Relaxed structures: GaSb/In0.5625Al0.4375As0.75Sb0.25 on GaSb(001)

Each layer is strained to the substrate's lattice, and an alloy is one quasirandom cell.

A superlattice of the two layers (Al11As17Ga24In13Sb31), relaxed in r2SCAN:
96
Lattice="8.6394 0 0 0 8.6394 0 0 0 36.0589" pbc="T T T"
Ga 0.005 4.33 0.738
Ga 8.622 8.637 0.693
Ga 4.338 0.023 0.836
Ga 4.306 4.306 0.928
Sb 2.127 0.018 2.278
Sb 6.52 4.333 2.339
Sb 6.514 8.636 2.315
Sb 2.11 4.313 2.351
Ga 6.513 2.159 3.841
Ga 2.132 6.502 3.827
Ga 2.126 2.146 3.85
Ga 6.507 6.489 3.855
Sb 4.321 2.157 5.338
Sb 4.313 6.487 5.341
Sb 8.637 2.154 5.402
Sb 0.006 6.49 5.395
Ga 0 0 6.919
Ga 4.318 0.002 6.876
Ga 0.003 4.323 6.908
Ga 4.317 4.32 6.871
Sb 2.167 0.002 8.419
Sb 6.471 0 8.414
Sb 2.168 4.319 8.422
Sb 6.472 4.321 8.416
Ga 2.16 2.157 9.947
Ga 6.478 2.155 9.941
Ga 2.161 6.483 9.945
Ga 6.477 6.485 9.939
Sb 4.321 2.145 11.462
Sb 8.637 2.154 11.476
Sb 4.322 6.492 11.46
Sb 8.635 6.483 11.469
Ga 4.326 4.319 12.948
Ga 8.631 4.321 12.996
Ga 0.002 8.635 13.015
Ga 4.317 8.637 13.007
Sb 2.185 4.323 14.47
Sb 6.451 4.317 14.503
Sb 2.166 8.629 14.549
Sb 6.472 8.637 14.54
Ga 2.185 2.194 16.019
Ga 2.188 6.436 16.048
Ga 6.448 6.462 16.049
Ga 6.45 2.171 16.051
Sb 0.013 2.255 17.5
Sb 8.636 6.368 17.511
Sb 4.3 2.171 17.611
Sb 4.319 6.455 17.631
Al 4.223 -0.001 19.147
In 0.069 8.634 19.091
Al 4.334 4.305 19.212
Al 8.631 4.307 19.165
As 6.513 4.242 20.54
As 2.138 4.335 20.454
As 2.23 8.616 20.582
Sb 6.404 0.067 20.655
In 2.119 2.195 22.013
Al 6.563 2.293 22.076
In 2.117 6.436 22.087
In 6.54 6.355 22.165
As 8.57 2.183 23.484
Sb 4.406 2.288 23.616
As 0.026 6.474 23.699
Sb 4.305 6.371 23.82
In 8.621 0.088 25.119
In 8.638 4.246 25.131
In 4.332 0.079 25.305
Al 4.317 4.249 25.352
As 2.212 4.174 26.627
As 2.105 0.128 26.732
As 6.422 4.191 26.65
As 6.532 0.123 26.758
In 2.106 6.428 28.035
Al 2.155 2.2 28.109
Al 6.477 2.192 28.128
In 6.54 6.444 28.061
As 0.008 2.294 29.39
As 4.301 2.184 29.494
As 0.007 6.344 29.593
Sb 4.318 6.476 29.718
In 0.056 0.055 30.824
Al -0.001 4.253 30.917
Al 4.229 0.179 30.982
Al 4.328 4.159 31.042
As 2.194 0.049 32.349
As 6.535 4.171 32.329
As 2.118 4.267 32.251
Sb 6.437 0.122 32.449
In 2.097 6.448 33.775
In 2.054 2.191 33.878
Al 6.614 2.291 33.942
In 6.561 6.347 33.858
Sb 4.398 2.21 35.419
As 8.567 2.194 35.443
As 0.027 6.459 35.431
Sb 4.306 6.445 35.476
